Relaxed structures: P42/nmc ZrO2(100) on Pca21 HfO2(110)

2 cells of ZrO2(100) on 1 of HfO2(110), with [001] along [001]; the film is strained by +0.7% and −3.1% in the plane and +0.4% along its normal. The learned potential PET-MAD placed the film on the substrate, for up to three pairs of terminations. DFT then relaxed up to 6 Å on each side of the interface, with the rest of the substrate held and the rest of the film rigid, and the same atoms of each slab alone.

The interface (20 Hf, 84 O and 22 Zr atoms), relaxed in r2SCAN+rVV10:
126
Lattice="5.0371 0 0 0 7.2403 0 0 0 50.4" pbc="T T F"
O 2.795 5.448 6.64
Hf 2.341 3.586 7.406
O 1.345 1.646 7.527
O 3.802 1.599 7.524
Hf 2.594 7.216 7.574
O 0.573 4.338 7.686
O 1.236 6.777 9.027
Hf 0.006 1.331 9.15
O 3.14 4.017 9.112
O 3.785 6.713 9.181
Hf 0.004 5.002 9.467
O 0.665 3.06 9.988
O 3.188 1.602 10.343
Hf 2.492 6.926 10.926
Hf 2.506 3.368 11.056
O 0.689 0.696 11.233
O 1.266 5.207 11.18
O 3.778 5.075 11.282
O 3.213 0.195 12.73
O 1.261 3.036 12.694
O 3.779 2.921 12.805
Hf 0.003 4.745 12.95
Hf 0.003 1.247 13.078
O 0.694 6.545 13.584
O 3.213 5.05 14.017
Hf 2.522 3.107 14.523
Hf 2.522 6.85 14.65
O 1.261 1.434 14.796
O 3.779 1.319 14.906
O 0.694 4.16 14.871
O 3.213 3.668 16.347
O 1.261 6.509 16.312
O 3.779 6.394 16.422
Hf 0.003 0.978 16.568
Hf 0.003 4.721 16.695
O 0.694 2.778 17.201
O 3.213 1.283 17.634
Hf 2.522 6.581 18.14
Hf 2.522 3.083 18.268
O 1.261 4.907 18.413
O 0.694 0.393 18.488
O 3.779 4.792 18.523
O 1.263 2.744 19.929
O 3.212 7.14 19.966
O 3.779 2.626 20.051
Hf 0.006 4.449 20.187
Hf 0.002 0.951 20.313
O 0.698 6.249 20.817
O 3.226 4.757 21.272
Hf 2.525 2.814 21.777
Hf 2.52 6.552 21.894
O 1.26 1.144 22.027
O 0.703 3.873 22.11
O 3.772 1.017 22.164
O 1.259 6.224 23.541
O 3.226 3.345 23.605
O 3.781 6.109 23.691
Hf 0.022 0.684 23.808
Hf 0 4.413 23.934
O 0.721 2.489 24.42
O 3.34 0.998 25.03
Zr 2.53 6.284 25.422
Zr 2.495 2.776 25.573
O 1.266 4.623 25.622
O 0.796 0.204 25.711
O 3.794 4.453 25.789
O 1.159 2.54 27.287
O 3.278 6.6 27.297
O 3.655 2.451 27.423
Zr 4.996 0.709 27.547
Zr 0.009 4.249 27.473
O 0.747 6.078 27.896
O 1.331 0.817 29.215
Zr 2.499 2.526 29.239
O 3.868 4.42 29.172
Zr 2.414 6.172 29.221
O 3.845 0.702 29.331
O 1.397 4.243 29.302
Zr 4.967 0.731 31.055
O 0.964 2.542 31.056
O 3.485 2.542 31.055
Zr 4.967 4.351 31.055
O 0.964 6.162 31.056
O 3.485 6.162 31.055
O 1.41 0.726 32.859
O 3.926 0.723 32.86
Zr 2.447 2.537 32.86
O 1.41 4.346 32.859
O 3.926 4.343 32.86
Zr 2.447 6.157 32.86
Zr 4.967 0.731 34.664
O 0.964 2.542 34.665
O 3.485 2.542 34.664
Zr 4.967 4.351 34.664
O 0.964 6.162 34.665
O 3.485 6.162 34.664
O 1.41 0.726 36.469
O 3.926 0.723 36.469
Zr 2.447 2.537 36.469
O 1.41 4.346 36.469
O 3.926 4.343 36.469
Zr 2.447 6.157 36.469
Zr 4.967 0.731 38.273
O 0.964 2.542 38.274
O 3.485 2.542 38.273
Zr 4.967 4.351 38.273
O 0.964 6.162 38.274
O 3.485 6.162 38.273
O 1.439 0.731 39.998
Zr 2.405 2.541 39.984
O 1.439 4.351 39.998
Zr 2.405 6.161 39.984
O 3.95 0.732 40.106
O 3.95 4.352 40.106
O 0.832 2.54 41.903
O 3.37 2.541 41.883
O 0.832 6.161 41.903
O 3.37 6.161 41.883
Zr 4.699 0.73 42.115
Zr 4.699 4.35 42.115
Zr 2.146 2.542 43.462
Zr 2.146 6.162 43.462
O 3.449 0.732 43.717
O 3.449 4.352 43.717
O 1.035 0.73 43.766
O 1.035 4.351 43.766

The strained slab of P42/nmc ZrO2(100) alone (44 O and 22 Zr atoms), relaxed in r2SCAN+rVV10:
66
Lattice="5.0371 0 0 0 7.2403 0 0 0 32" pbc="T T F"
O 1.031 0.732 6.913
O 1.031 4.352 6.913
O 3.449 0.732 6.956
O 3.449 4.352 6.956
Zr 2.155 2.542 7.202
Zr 2.155 6.162 7.202
Zr 4.709 0.732 8.554
Zr 4.709 4.352 8.554
O 0.851 2.542 8.772
O 3.392 2.542 8.776
O 0.851 6.162 8.772
O 3.392 6.162 8.776
O 3.942 0.732 10.559
O 3.942 4.352 10.559
O 1.428 0.732 10.661
Zr 2.404 2.542 10.668
O 1.428 4.352 10.661
Zr 2.404 6.162 10.668
Zr 4.967 0.732 12.39
O 0.964 2.543 12.391
O 3.485 2.543 12.39
Zr 4.967 4.352 12.39
O 0.964 6.163 12.391
O 3.485 6.163 12.39
O 1.41 0.727 14.195
O 3.926 0.724 14.195
Zr 2.447 2.538 14.195
O 1.41 4.347 14.195
O 3.926 4.344 14.195
Zr 2.447 6.158 14.195
Zr 4.967 0.732 15.999
O 0.964 2.543 16
O 3.485 2.543 15.999
Zr 4.967 4.352 15.999
O 0.964 6.163 16
O 3.485 6.163 15.999
O 1.41 0.727 17.804
O 3.926 0.724 17.805
Zr 2.447 2.538 17.805
O 1.41 4.347 17.804
O 3.926 4.344 17.805
Zr 2.447 6.158 17.805
Zr 4.967 0.732 19.609
O 0.964 2.543 19.61
O 3.485 2.543 19.609
Zr 4.967 4.352 19.609
O 0.964 6.163 19.61
O 3.485 6.163 19.609
O 1.439 0.732 21.333
Zr 2.405 2.542 21.32
O 1.439 4.352 21.333
Zr 2.405 6.162 21.32
O 3.95 0.732 21.441
O 3.95 4.353 21.441
O 0.832 2.541 23.238
O 3.37 2.542 23.218
O 0.832 6.161 23.238
O 3.37 6.162 23.218
Zr 4.699 0.731 23.45
Zr 4.699 4.351 23.45
Zr 2.146 2.542 24.798
Zr 2.146 6.162 24.798
O 1.035 0.731 25.101
O 3.449 0.733 25.052
O 1.035 4.351 25.101
O 3.449 4.353 25.052

The interface (20 Hf, 84 O and 22 Zr atoms), relaxed in r2SCAN+rVV10:
126
Lattice="5.0371 0 0 0 7.2403 0 0 0 50.4" pbc="T T F"
O 3.401 0.472 7.005
O 1.214 3.314 6.973
O 3.82 3.242 7.149
Hf 0.032 4.904 7.417
Hf 4.978 1.577 7.45
O 0.848 6.813 7.496
O 3.265 5.319 8.308
Hf 2.527 3.36 8.726
Hf 2.541 7.155 8.749
O 1.272 1.675 9.075
O 3.815 1.631 9.184
O 0.751 4.509 9.177
O 1.259 6.786 10.55
O 3.223 3.944 10.597
O 3.778 6.698 10.691
Hf 0.021 1.244 10.863
Hf 5.015 5.037 11.01
O 0.703 3.073 11.459
O 3.213 1.577 11.903
Hf 2.522 6.875 12.409
Hf 2.522 3.377 12.537
O 1.261 5.201 12.682
O 0.694 0.687 12.757
O 3.779 5.086 12.793
O 3.213 0.195 14.233
O 1.261 3.036 14.198
O 3.779 2.921 14.308
Hf 0.003 4.745 14.454
Hf 0.003 1.247 14.582
O 0.694 6.545 15.088
O 3.213 5.05 15.52
Hf 2.522 3.107 16.026
Hf 2.522 6.85 16.154
O 1.261 1.434 16.3
O 3.779 1.319 16.41
O 0.694 4.16 16.375
O 1.261 6.509 17.815
O 3.213 3.668 17.851
O 3.779 6.394 17.925
Hf 0.003 0.978 18.071
Hf 0.003 4.721 18.199
O 0.698 2.777 18.702
O 3.225 1.284 19.157
Hf 2.525 6.581 19.659
Hf 2.52 3.081 19.777
O 1.259 4.913 19.912
O 0.702 0.399 19.994
O 3.773 4.785 20.044
O 1.26 2.756 21.423
O 3.227 7.108 21.488
O 3.778 2.637 21.581
Hf 0.018 4.458 21.697
Hf 0.001 0.945 21.815
O 0.732 6.256 22.308
O 3.317 4.769 22.903
Hf 2.527 2.819 23.292
Hf 2.499 6.555 23.442
O 1.28 1.157 23.492
O 0.785 3.942 23.591
O 3.788 0.98 23.666
O 3.27 3.147 25.147
O 1.18 6.3 25.112
Zr 0.021 0.764 25.334
O 3.672 6.198 25.295
Zr 4.986 4.456 25.415
O 0.758 2.584 25.782
O 3.819 0.977 26.985
Zr 2.412 2.689 27.098
O 1.294 4.615 27.066
Zr 2.503 6.278 27.081
O 1.337 0.7 27.189
O 3.81 4.418 27.233
O 0.99 2.7 28.841
Zr 4.944 0.87 28.901
O 3.489 2.589 28.948
Zr 4.967 4.495 28.949
O 3.514 6.374 28.875
O 0.971 6.264 29.025
O 1.397 0.858 30.723
O 3.913 0.858 30.722
Zr 2.431 2.668 30.722
O 1.397 4.478 30.723
O 3.913 4.478 30.722
Zr 2.431 6.288 30.722
Zr 4.951 0.853 32.527
O 0.951 2.662 32.527
O 3.472 2.659 32.527
Zr 4.951 4.473 32.527
O 0.951 6.282 32.527
O 3.472 6.28 32.527
O 1.397 0.858 34.332
O 3.913 0.858 34.331
Zr 2.431 2.668 34.331
O 1.397 4.478 34.332
O 3.913 4.478 34.331
Zr 2.431 6.288 34.331
Zr 4.951 0.853 36.136
O 0.951 2.662 36.136
O 3.472 2.659 36.136
Zr 4.951 4.473 36.136
O 0.951 6.282 36.136
O 3.472 6.28 36.136
O 1.397 0.858 37.941
O 3.913 0.858 37.94
Zr 2.431 2.668 37.94
O 1.397 4.478 37.941
O 3.913 4.478 37.94
Zr 2.431 6.288 37.94
Zr 4.993 0.857 39.651
O 0.921 2.667 39.665
Zr 4.993 4.477 39.651
O 0.921 6.287 39.665
O 3.448 2.668 39.773
O 3.448 6.288 39.773
O 4.027 0.857 41.55
O 4.027 4.477 41.55
O 1.529 0.857 41.57
O 1.529 4.477 41.57
Zr 2.699 2.667 41.782
Zr 2.699 6.287 41.782
Zr 0.215 0.858 43.129
Zr 0.215 4.478 43.129
O 1.326 2.667 43.433
O 3.949 2.668 43.384
O 1.326 6.287 43.433
O 3.949 6.288 43.384
